Relaxed structures: Ca2MgPt7P3

One point defect at a time was put into Ca2MgPt7P3: Ca vacancy; Pt vacancy (site 2 of 4); Mg interstitial. The perfect cell has 26 atoms. Its lattice was held, and the atoms relaxed.

Ca2MgPt7P3 (I-4m2), relaxed in r2SCAN+rVV10:
{"group": "I-4m2", "cell": {"a": 4.015, "c": 26.821}, "sites": [["Ca", "4e", 0, 0, 0.1655], ["Mg", "2a", 0, 0, 0], ["P", "2c", 0, 0.5, 0.25], ["P", "4e", 0, 0, 0.3774], ["Pt", "2b", 0, 0, 0.5], ["Pt", "4e", 0, 0, 0.2924], ["Pt", "4f", 0, 0.5, 0.0734], ["Pt", "4f", 0, 0.5, 0.5749]]}

A neutral Ca vacancy in Ca2MgPt7P3 (I-4m2), 26-atom cell, relaxed in r2SCAN:
25
Lattice="4.0301 4.0301 0 -4.0301 4.0301 0 2.0151 2.0151 13.4494" pbc="T T T"
Mg -0.004 4.017 0.017
Pt -2.012 6.03 0.004
Pt 2.004 6.03 0.001
Mg -0.004 8.04 0.045
Pt -0.004 1.988 2.007
Pt -2.016 3.997 2.014
Pt 2.008 3.997 2.015
Pt -0.004 6.007 2.044
P -2.039 6.005 3.296
P 2.031 6.007 3.297
Ca -0.005 7.947 4.445
Pt 1.85 2.063 5.584
Pt 2.168 6.091 5.585
P -1.988 4.085 6.67
P 1.981 4.085 6.673
Pt 4.027 4.096 7.819
Pt -0.004 4.048 7.857
Ca 2.027 2.044 8.993
Ca 1.996 6.074 8.995
P 4.025 4.042 10.132
P -0.002 4.044 10.151
Pt 4.03 6.047 11.428
Pt -0.007 6.05 11.429
Pt 2.013 4.029 11.466
Pt 2.01 8.064 11.461

A neutral Ca vacancy in Ca2MgPt7P3 (I-4m2), 26-atom cell, relaxed in PBEsol:
25
Lattice="4.0088 4.0088 0 -4.0088 4.0088 0 2.0044 2.0044 13.3754" pbc="T T T"
Mg -0.006 3.986 0.023
Pt -1.991 5.973 0.01
Pt 1.983 5.997 0.01
Mg -0.002 7.975 0.048
Pt -0.003 1.951 1.98
Pt -2.011 3.949 2.041
Pt 2.005 3.949 2.031
Pt -0.003 5.934 2.085
P 1.935 1.942 3.321
P 2.066 5.948 3.321
Ca -0.003 7.703 4.457
Pt 1.448 2.134 5.586
Pt 2.56 6.141 5.585
P -1.991 4.155 6.595
P 1.979 4.158 6.592
Pt -0.003 3.828 7.737
Pt 4.002 4.311 7.728
Ca -1.879 6.062 8.937
Ca 1.869 6.061 8.941
P -0.003 3.989 10.062
P 4.002 4.065 10.061
Pt -0.008 6.016 11.341
Pt 2 4.006 11.385
Pt 4.009 6.017 11.393
Pt 2 8.02 11.366

A neutral Ca vacancy in Ca2MgPt7P3 (I-4m2), 26-atom cell, relaxed in r2SCAN+rVV10:
25
Lattice="4.0152 4.0152 0 -4.0152 4.0152 0 2.0076 2.0076 13.4105" pbc="T T T"
Mg -0.004 3.991 0.021
Pt -1.998 5.991 0.008
Pt 1.99 5.996 0.006
Mg -0.004 7.991 0.048
Pt -0.005 1.952 1.987
Pt -2.01 3.952 2.018
Pt 2.001 3.953 2.018
Pt -0.005 5.951 2.064
P -2.056 5.95 3.303
P 2.047 5.951 3.304
Ca -0.005 7.799 4.447
Pt 1.642 2.104 5.573
Pt 2.36 6.117 5.574
P -1.978 4.127 6.622
P 1.973 4.127 6.625
Pt -0.003 4.031 7.817
Pt 4.013 4.159 7.776
Ca 2.045 2.062 8.965
Ca 1.964 6.077 8.967
P -0.001 4.034 10.115
P 4.01 4.041 10.098
Pt 2.005 4.015 11.435
Pt -0.008 6.03 11.395
Pt 4.016 6.027 11.402
Pt 2.003 8.033 11.422

A neutral Pt vacancy (site 2 of 4) in Ca2MgPt7P3 (I-4m2), 26-atom cell, relaxed in r2SCAN:
25
Lattice="4.0301 4.0301 0 -4.0301 4.0301 0 2.0151 2.0151 13.4494" pbc="T T T"
Pt 2.015 2.015 0
Mg 0 4.03 0.005
Mg 4.03 4.03 0.006
Pt 2.015 6.045 0.003
Pt 0 2.014 2.027
Pt -2.013 4.031 1.979
Pt 2.013 4.03 1.979
Pt 0 6.047 2.027
P 2.015 2.015 3.301
P 2.015 6.045 3.303
Ca 0 4.03 4.477
Ca 4.03 4.03 4.462
Pt 2.015 2.015 5.59
Pt 2.015 6.045 5.594
P 2.044 4.03 6.702
P 1.986 8.061 6.702
Pt 4.03 4.03 7.898
Ca 2.015 2.015 8.944
Ca 2.015 6.045 8.945
P 0 4.03 10.169
P 4.03 4.03 10.18
Pt 0 6.049 11.442
Pt 4.031 6.041 11.442
Pt 2.014 4.032 11.457
Pt 2.017 8.059 11.457

A neutral Pt vacancy (site 2 of 4) in Ca2MgPt7P3 (I-4m2), 26-atom cell, relaxed in PBEsol:
25
Lattice="4.0088 4.0088 0 -4.0088 4.0088 0 2.0044 2.0044 13.3754" pbc="T T T"
Mg 0 0 0.002
Pt -2.004 2.004 0
Mg 0 4.009 0.003
Pt 0 2.002 2.014
Pt -2.003 4.009 1.972
Pt 2.003 4.008 1.972
Pt 0 6.016 2.014
P 2.004 2.004 3.293
P 2.004 6.013 3.295
Ca 0 4.009 4.439
Ca 4.009 4.009 4.449
Pt 2.004 2.004 5.579
Pt 2.004 6.013 5.582
P -1.999 4.009 6.687
P 1.999 4.008 6.687
Pt 4.009 4.009 7.826
Ca 2.004 2.004 8.901
Ca 2.004 6.013 8.902
P 0 4.009 10.086
P 4.009 4.009 10.107
Pt 2.002 4.011 11.385
Pt 0 6.015 11.373
Pt 4.009 6.012 11.373
Pt 2.007 8.016 11.385
Pt 4.009 4.009 13.372

A neutral Pt vacancy (site 2 of 4) in Ca2MgPt7P3 (I-4m2), 26-atom cell, relaxed in r2SCAN+rVV10:
25
Lattice="4.0152 4.0152 0 -4.0152 4.0152 0 2.0076 2.0076 13.4105" pbc="T T T"
Pt -2.008 2.008 0.002
Mg 0 4.015 0.004
Mg 4.015 4.015 0.003
Pt 0 2.006 2.018
Pt -2.006 4.016 1.971
Pt 2.006 4.015 1.971
Pt 0 6.025 2.018
P 2.008 2.008 3.297
P 2.008 6.023 3.299
Ca 0 4.015 4.458
Ca 4.015 4.015 4.456
Pt 2.008 2.008 5.58
Pt 2.008 6.023 5.584
P 2.012 4.015 6.697
P 2.003 8.031 6.697
Pt 4.015 4.015 7.863
Ca 2.008 2.008 8.921
Ca 2.008 6.023 8.922
P 0 4.015 10.122
P 4.015 4.015 10.142
Pt 2.005 4.017 11.423
Pt 0 6.025 11.408
Pt 4.015 6.02 11.408
Pt 2.01 8.029 11.423
Pt 4.015 4.015 13.409

A neutral Mg interstitial in Ca2MgPt7P3 (I-4m2), 26-atom cell, relaxed in r2SCAN:
{"group": "C222", "cell": {"a": 5.699, "b": 26.899, "c": 5.699}, "sites": [["Ca", "8l", 0.2467, 0.0899, 0.7464], ["Mg", "2d", 0, 0, 0.5], ["Mg", "4k", 0.25, 0.25, 0.7481], ["P", "2a", 0, 0, 0], ["P", "2c", 0, 0.5, 0.5], ["P", "8l", 0.2464, 0.3706, 0.2456], ["Pt", "4g", 0, 0.1781, 0], ["Pt", "4g", 0, 0.3217, 0], ["Pt", "4h", 0, 0.1754, 0.5], ["Pt", "4h", 0, 0.3226, 0.5], ["Pt", "4k", 0.25, 0.25, 0.2548], ["Pt", "8l", 0.2275, 0.4554, 0.2272]]}

A neutral Mg interstitial in Ca2MgPt7P3 (I-4m2), 26-atom cell, relaxed in PBEsol:
{"group": "C222", "cell": {"a": 5.669, "b": 26.751, "c": 5.669}, "sites": [["Ca", "8l", 0.2451, 0.0898, 0.7448], ["Mg", "2d", 0, 0, 0.5], ["Mg", "4k", 0.25, 0.25, 0.7481], ["P", "2a", 0, 0, 0], ["P", "2c", 0, 0.5, 0.5], ["P", "8l", 0.2458, 0.3712, 0.245], ["Pt", "4g", 0, 0.1779, 0], ["Pt", "4g", 0, 0.3217, 0], ["Pt", "4h", 0, 0.1752, 0.5], ["Pt", "4h", 0, 0.323, 0.5], ["Pt", "4k", 0.25, 0.25, 0.2553], ["Pt", "8l", 0.223, 0.4561, 0.2226]]}

A neutral Mg interstitial in Ca2MgPt7P3 (I-4m2), 26-atom cell, relaxed in r2SCAN+rVV10:
{"group": "C222", "cell": {"a": 5.678, "b": 26.821, "c": 5.678}, "sites": [["Ca", "8l", 0.246, 0.0899, 0.7457], ["Mg", "2d", 0, 0, 0.5], ["Mg", "4k", 0.25, 0.25, 0.7481], ["P", "2a", 0, 0, 0], ["P", "2c", 0, 0.5, 0.5], ["P", "8l", 0.2462, 0.3708, 0.2453], ["Pt", "4g", 0, 0.1782, 0], ["Pt", "4g", 0, 0.3216, 0], ["Pt", "4h", 0, 0.1754, 0.5], ["Pt", "4h", 0, 0.3227, 0.5], ["Pt", "4k", 0.25, 0.25, 0.2551], ["Pt", "8l", 0.2262, 0.4555, 0.2258]]}
